Relaxed surfaces of LiVO3 (Pbcn)

Miller indices refer to the conventional cell with roughly a = 9.6 Å, b = 8.7 Å, c = 5.8 Å. A slab's termination, or an adsorbate's site, needn't be the most stable one. Unless it was free, the lattice is the bulk crystal's, which may come from another functional.

A (110) slab (16 Li, 48 O and 16 V atoms), relaxed in r2SCAN with the first 36 atoms held:
80
Lattice="5.8352 0 0 0 12.7573 0 0 0 28.8829" pbc="T T F"
O 3.548 1.576 11.835
Li 4.376 6.115 11.784
O 5.204 7.955 11.835
Li 4.376 12.494 11.784
V 3.458 3.06 12.502
V 5.295 9.439 12.502
O 0.572 5.462 12.711
O 2.345 11.841 12.711
Li 1.459 0.818 12.996
Li 1.459 7.197 12.996
O 1.908 3.019 13.394
O 1.009 9.398 13.394
O 3.548 5.958 13.618
O 5.204 12.337 13.618
O 4.826 3.252 13.655
V 0.54 4.144 13.715
O 3.927 9.631 13.655
V 2.378 10.522 13.715
V 5.295 0.074 15.167
O 1.009 0.966 15.227
V 3.458 6.453 15.167
O 1.908 7.344 15.227
O 0.631 4.638 15.265
O 2.287 11.017 15.265
O 3.927 1.199 15.489
O 4.826 7.577 15.489
Li 4.376 3.399 15.887
Li 4.376 9.778 15.887
O 3.49 5.134 16.172
O 5.263 11.513 16.172
V 2.378 1.158 16.381
V 0.54 7.536 16.381
O 2.287 2.641 17.048
O 0.631 9.02 17.048
Li 1.459 4.481 17.098
Li 1.459 10.86 17.098
O 3.678 0.11 7.355
O 5.075 6.489 7.355
V 3.459 0.719 8.796
O 1.873 1.578 8.847
V 5.294 7.097 8.796
O 1.045 7.956 8.847
O 4.824 1.901 9.146
O 3.929 8.28 9.146
Li 4.744 3.994 9.815
Li 4.009 10.373 9.815
O 5.328 5.818 9.902
O 3.425 12.197 9.902
V 0.554 1.828 9.976
V 2.363 8.207 9.976
O 0.656 3.336 10.653
O 2.262 9.715 10.653
Li 1.261 5.244 10.873
Li 1.657 11.622 10.873
O 0.583 0.631 11.142
O 2.335 7.01 11.142
O 3.503 4.199 11.299
O 5.25 10.578 11.299
O 2.332 0.019 17.584
O 0.585 6.397 17.584
O 5.252 3.587 17.741
O 3.5 9.965 17.741
Li 4.179 5.352 18.01
Li 4.574 11.731 18.01
O 5.179 0.881 18.23
O 3.574 7.26 18.23
V 5.281 2.389 18.907
V 3.472 8.768 18.907
O 2.41 4.778 18.981
O 0.507 11.157 18.981
Li 1.091 0.223 19.068
Li 1.826 6.602 19.068
O 1.012 2.316 19.737
O 1.906 8.695 19.737
O 3.962 2.64 20.035
O 4.791 9.019 20.035
V 2.376 3.499 20.087
V 0.542 9.878 20.087
O 2.157 4.107 21.528
O 0.76 10.486 21.528

A (110) slab (16 Li, 48 O and 16 V atoms), relaxed in r2SCAN with the first 28 atoms held:
80
Lattice="5.8352 0 0 0 12.7573 0 0 0 27.1703" pbc="T T F"
O 3.927 1.199 11.463
O 4.826 7.577 11.463
Li 4.376 3.399 11.862
Li 4.376 9.778 11.862
O 3.49 5.134 12.146
O 5.263 11.513 12.146
V 2.378 1.158 12.356
V 0.54 7.536 12.356
O 2.287 2.641 13.022
O 0.631 9.02 13.022
Li 1.459 4.481 13.073
Li 1.459 10.86 13.073
O 2.345 0.011 13.552
O 5.263 3.486 13.618
O 0.572 6.39 13.552
O 3.49 9.865 13.618
O 5.204 0.856 14.148
Li 4.376 5.395 14.097
O 3.548 7.234 14.148
Li 4.376 11.774 14.097
V 5.295 2.34 14.814
V 3.458 8.718 14.814
O 2.345 4.741 15.024
O 0.572 11.12 15.024
Li 1.459 0.098 15.309
Li 1.459 6.477 15.309
O 1.009 2.299 15.707
O 1.908 8.677 15.707
O 3.868 4.159 7.292
O 4.884 10.538 7.292
O 3.698 1.506 7.867
Li 4.614 5.949 7.916
O 5.055 7.885 7.867
Li 4.139 12.328 7.916
V 3.621 3.046 8.445
V 5.132 9.425 8.445
O 0.546 5.506 8.761
O 2.371 11.884 8.761
Li 1.885 0.95 9.184
O 1.971 3.048 9.214
Li 1.033 7.329 9.184
O 0.947 9.427 9.214
O 3.554 5.939 9.598
O 5.199 12.317 9.598
O 4.915 3.249 9.705
V 0.625 4.147 9.705
O 3.838 9.628 9.705
V 2.293 10.526 9.705
V 5.308 0.071 11.135
V 3.444 6.45 11.135
O 1.035 0.97 11.172
O 1.883 7.349 11.172
O 0.779 4.602 11.26
O 2.139 10.981 11.26
O 5.056 5.274 15.911
O 3.696 11.653 15.911
O 3.952 2.527 15.999
V 2.391 3.426 16.036
O 4.8 8.906 15.999
V 0.527 9.805 16.036
O 1.997 0.248 17.465
V 5.21 5.729 17.465
O 0.92 6.627 17.465
V 3.542 12.108 17.465
O 2.281 3.937 17.573
O 0.637 10.316 17.573
O 4.888 0.449 17.957
Li 4.803 2.547 17.986
O 3.865 6.827 17.957
Li 3.95 8.926 17.986
O 5.289 4.37 18.409
O 3.464 10.749 18.409
V 0.704 0.451 18.725
V 2.214 6.829 18.725
O 0.78 1.991 19.303
Li 1.222 3.927 19.254
O 2.137 8.37 19.303
Li 1.696 10.305 19.254
O 1.967 5.717 19.878
O 0.951 12.095 19.878

A (100) slab (16 Li, 48 O and 16 V atoms), relaxed in r2SCAN with the first 44 atoms held:
80
Lattice="5.8352 0 0 0 8.4962 0 0 0 33.5931" pbc="T T F"
Li 4.376 0.686 12.038
Li 1.459 2.311 12.038
Li 4.376 6.186 12.038
Li 1.459 7.81 12.038
O 0.572 0.943 13.143
O 3.49 7.554 13.143
O 3.548 1.949 13.377
O 1.908 4.073 13.415
O 4.826 4.423 13.415
O 0.631 6.547 13.377
V 3.458 3.434 14.04
V 0.54 5.062 14.04
V 0.54 0.814 14.795
V 3.458 7.683 14.795
O 4.826 0.175 15.42
O 1.908 8.321 15.42
O 0.631 2.299 15.458
O 3.548 6.197 15.458
O 3.49 3.306 15.692
O 0.572 5.191 15.692
Li 4.376 1.938 16.797
Li 1.459 3.562 16.797
Li 4.376 4.934 16.797
Li 1.459 6.559 16.797
O 5.263 3.306 17.901
O 2.345 5.191 17.901
O 2.287 2.299 18.135
O 5.204 6.197 18.135
O 3.927 0.175 18.173
O 1.009 8.321 18.173
V 2.378 0.814 18.798
V 5.295 7.683 18.798
V 5.295 3.434 19.553
V 2.378 5.062 19.553
O 5.204 1.949 20.217
O 1.009 4.073 20.179
O 3.927 4.423 20.179
O 2.287 6.547 20.217
O 2.345 0.943 20.45
O 5.263 7.554 20.45
Li 4.376 0.686 21.555
Li 1.459 2.311 21.555
Li 4.376 6.186 21.555
Li 1.459 7.81 21.555
Li 1.389 3.505 7.872
Li 4.389 1.681 7.989
O 2.516 2.067 8.401
O 5.415 3.168 8.408
O 2.324 5.05 8.387
O 0.851 8.43 8.623
O 3.88 8.376 8.677
O 5.387 5.97 8.911
V 2.347 0.633 9.236
V 5.326 7.514 9.36
V 5.287 3.521 10.047
V 2.35 5.128 10.009
O 2.237 6.689 10.533
O 1.032 4.057 10.675
O 3.897 4.511 10.664
O 5.098 2.082 10.777
O 2.291 0.956 10.856
O 5.283 7.595 11.018
O 0.553 0.901 22.576
O 3.544 7.541 22.738
O 0.737 6.414 22.816
O 1.938 3.986 22.929
O 4.803 4.439 22.918
O 3.598 1.807 23.06
V 0.548 4.976 23.546
V 3.486 3.368 23.584
V 0.509 0.982 24.234
V 3.488 7.863 24.357
O 0.449 2.526 24.682
O 1.956 0.12 24.916
O 4.984 0.066 24.97
O 3.511 3.446 25.207
O 0.42 5.329 25.185
O 3.32 6.429 25.192
Li 1.447 6.815 25.604
Li 4.446 4.991 25.721

A (102) slab (32 Li, 96 O and 32 V atoms), relaxed in r2SCAN with the first 68 atoms held:
160
Lattice="8.4962 0 0 0 19.9075 0 0 0 25.7178" pbc="T T F"
O 7.554 9.132 10.941
O 0.943 19.086 10.941
O 1.949 9.338 11.065
O 6.547 19.292 11.065
V 5.062 0.045 11.172
O 3.306 4.063 11.241
V 3.434 9.999 11.172
O 5.191 14.017 11.241
O 6.197 4.303 11.253
O 2.299 14.257 11.253
V 0.814 0.767 11.394
V 7.683 10.721 11.394
V 7.683 4.911 11.535
Li 0.686 7.816 11.464
Li 6.186 7.816 11.464
V 0.814 14.864 11.535
Li 2.311 17.77 11.464
Li 7.81 17.77 11.464
O 2.299 1.374 11.675
O 5.191 1.615 11.688
O 6.197 11.328 11.675
O 3.306 11.569 11.688
V 3.434 5.633 11.756
V 5.062 15.587 11.756
O 1.949 6.294 11.864
O 6.547 16.247 11.864
O 7.554 6.5 11.988
O 0.943 16.453 11.988
O 4.423 9 12.297
O 4.073 18.954 12.297
O 8.321 3.859 12.833
O 0.175 13.813 12.833
O 8.321 0.964 12.885
Li 3.562 2.411 12.859
Li 6.559 2.411 12.859
O 0.175 10.917 12.885
Li 1.938 12.365 12.859
Li 4.934 12.365 12.859
O 4.073 5.777 13.42
O 4.423 15.73 13.42
O 0.943 8.277 13.73
O 7.554 18.23 13.73
O 6.547 8.483 13.854
O 1.949 18.437 13.854
O 5.191 3.208 14.03
O 2.299 3.448 14.043
V 5.062 9.143 13.962
O 3.306 13.162 14.03
O 6.197 13.402 14.043
V 3.434 19.097 13.962
V 0.814 9.866 14.183
V 7.683 19.819 14.183
V 0.814 4.056 14.324
Li 2.311 6.961 14.254
Li 7.81 6.961 14.254
V 7.683 14.009 14.324
Li 0.686 16.914 14.254
Li 6.186 16.914 14.254
O 6.197 0.519 14.464
O 3.306 0.76 14.477
V 5.062 4.778 14.545
O 2.299 10.473 14.464
O 5.191 10.713 14.477
V 3.434 14.731 14.545
O 6.547 5.438 14.653
O 1.949 15.392 14.653
O 0.943 5.644 14.777
O 7.554 15.598 14.777
O 3.533 0.363 7.118
O 4.963 10.316 7.118
O 8.353 5.803 7.313
O 0.143 15.757 7.313
Li 7.138 4.274 7.354
Li 1.358 14.228 7.354
O 8.221 2.75 7.479
O 0.275 12.704 7.479
O 0.371 0.175 7.733
Li 6.501 9.185 7.7
O 8.125 10.128 7.733
Li 1.995 19.139 7.7
O 4.065 7.093 7.911
O 4.431 17.047 7.911
O 6.2 1.072 8.192
O 2.296 11.026 8.192
V 4.417 0.99 8.329
V 7.984 1.398 8.349
V 4.079 10.944 8.329
V 0.513 11.352 8.349
O 5.519 4.839 8.464
O 2.977 14.793 8.464
V 8.286 6.395 8.817
Li 2.708 8.185 8.769
V 0.21 16.349 8.817
Li 5.788 18.139 8.769
V 5.14 6.396 8.913
O 6.674 7.327 8.887
V 3.356 16.35 8.913
O 1.822 17.281 8.887
O 3.73 2.363 8.973
O 4.767 12.317 8.973
O 1.031 7.423 9.132
O 7.465 17.376 9.132
O 4.195 9.663 9.582
O 4.302 19.617 9.582
O 8.447 4.969 9.927
O 0.049 14.922 9.927
O 0.169 1.74 10.037
O 8.327 11.694 10.037
Li 4.903 3.518 10.059
Li 3.594 13.472 10.059
Li 2.249 2.803 10.155
Li 6.248 12.757 10.155
O 4.478 6.551 10.594
O 4.018 16.505 10.594
O 3.959 8.209 15.078
O 4.537 18.163 15.078
Li 1.975 1.864 15.431
Li 6.522 11.818 15.431
O 0.147 3.042 15.597
O 8.349 12.995 15.597
O 0.173 0.094 15.662
Li 4.866 1.245 15.703
O 8.323 10.048 15.662
Li 3.631 11.199 15.703
O 4.382 4.846 16.19
O 4.114 14.8 16.19
O 7.665 7.443 16.471
O 0.831 17.397 16.471
Li 0.252 5.914 16.637
Li 8.244 15.867 16.637
O 3.07 2.319 16.945
O 5.872 2.538 16.933
V 3.544 8.422 16.853
O 5.426 12.273 16.945
O 2.624 12.492 16.933
V 4.953 18.376 16.853
V 8.462 8.831 16.975
V 0.034 18.785 16.975
V 7.56 3.183 17.114
Li 6.053 6.268 17.121
O 1.723 8.372 17.114
V 0.936 13.137 17.114
Li 2.443 16.221 17.121
O 6.774 18.325 17.114
V 4.32 3.403 17.308
O 4.184 9.886 17.254
V 4.177 13.356 17.308
O 4.313 19.84 17.254
O 7.465 4.811 17.471
O 1.031 14.765 17.471
O 4.381 7.285 17.642
O 4.115 17.239 17.642
Li 2.613 0.675 18.007
Li 5.883 10.628 18.007
O 7.618 9.478 18.197
O 0.878 19.432 18.197
O 8.339 2.423 18.269
O 0.158 12.376 18.269
O 4.249 3.877 18.819
O 4.247 13.831 18.819

A (201) slab (24 Li, 72 O and 24 V atoms), relaxed in r2SCAN with the first 48 atoms held:
120
Lattice="8.4962 0 0 0 15.0587 0 0 0 26.8747" pbc="T T F"
O 4.073 8.884 11.165
O 1.949 13.154 11.186
O 0.175 5.356 11.454
V 5.062 7.429 11.545
V 3.434 13.644 11.642
O 8.321 0.658 11.733
O 6.547 7.918 12.001
O 4.423 12.188 12.022
O 3.306 4.149 12.088
O 6.197 4.342 12.232
O 0.943 8.021 12.219
V 7.683 14.121 12.227
Li 3.562 1.876 12.515
Li 6.559 1.876 12.515
Li 2.311 9.406 12.515
Li 7.81 9.406 12.515
V 7.683 4.69 12.803
O 0.943 10.791 12.811
O 6.197 14.47 12.799
O 3.306 14.663 12.943
O 4.423 6.623 13.009
O 6.547 10.893 13.029
O 8.321 3.095 13.298
V 3.434 5.168 13.389
V 5.062 11.383 13.486
O 0.175 13.456 13.577
O 1.949 5.657 13.845
O 5.191 1.888 13.932
O 4.073 9.927 13.866
O 2.299 2.081 14.076
O 7.554 5.76 14.063
V 0.814 11.86 14.071
Li 0.686 7.145 14.359
Li 6.186 7.145 14.359
Li 1.938 14.674 14.359
Li 4.934 14.674 14.359
V 0.814 2.429 14.647
O 2.299 12.209 14.643
O 7.554 8.53 14.655
O 5.191 12.402 14.787
O 4.073 4.362 14.852
O 1.949 8.632 14.873
O 0.175 0.833 15.142
V 5.062 2.907 15.233
V 3.434 9.122 15.33
O 8.321 11.195 15.421
O 6.547 3.396 15.689
O 4.423 7.666 15.71
O 4.282 3.764 6.638
O 8.031 2.717 7.122
O 8.343 9.794 7.79
Li 7.954 6.925 8.003
O 8.278 5.166 8.107
V 4.396 3.345 8.162
V 7.784 3.617 8.406
O 4.092 1.545 8.485
O 3.771 8.368 8.468
Li 2.789 0.094 8.703
O 6.017 3.62 8.861
O 3.424 4.328 9.131
Li 3.644 6.408 9.053
O 0.998 0.225 9.179
Li 7.909 14.192 9.242
O 6.571 0.407 9.298
V 0.269 9.548 9.311
O 4.726 10.785 9.274
V 3.647 9.584 9.549
O 0.079 7.756 9.568
O 1.914 10.157 9.719
V 5.09 0.859 9.817
O 0.266 2.927 9.83
O 4.101 14.461 10.171
O 5.199 6.375 10.279
V 0.829 1.362 10.396
O 7.776 10.386 10.377
Li 2.065 4.101 10.516
O 2.356 6.554 10.497
Li 6.126 11.408 10.536
Li 4.996 4.395 10.669
O 7.56 13.105 10.901
O 2.311 1.686 10.983
V 0.847 6.931 10.974
Li 0.666 11.689 11.031
O 5.213 1.843 11.138
O 3.283 14.707 15.736
Li 7.831 4.862 15.844
V 7.649 9.619 15.901
O 6.185 14.864 15.892
O 0.936 3.446 15.973
Li 3.501 12.156 16.206
Li 2.37 5.143 16.338
O 6.14 9.996 16.377
Li 6.431 12.45 16.358
V 7.667 0.129 16.478
O 0.72 6.165 16.498
O 3.297 10.176 16.596
O 4.395 2.09 16.703
O 8.23 13.623 17.045
V 3.407 0.633 17.058
O 6.582 6.394 17.156
V 4.849 6.966 17.326
O 8.417 8.795 17.307
O 1.925 1.084 17.577
Li 0.587 2.359 17.633
O 3.77 5.765 17.601
V 8.227 7.002 17.564
O 7.499 1.267 17.696
O 5.072 12.223 17.743
Li 4.852 10.142 17.822
O 2.479 12.93 18.013
Li 5.707 1.398 18.172
O 4.725 8.182 18.407
O 4.404 15.005 18.389
V 0.712 12.933 18.469
V 4.1 13.205 18.712
O 0.218 11.384 18.768
Li 0.543 9.625 18.872
O 0.153 6.757 19.085
O 0.465 13.834 19.752
O 4.214 12.787 20.237
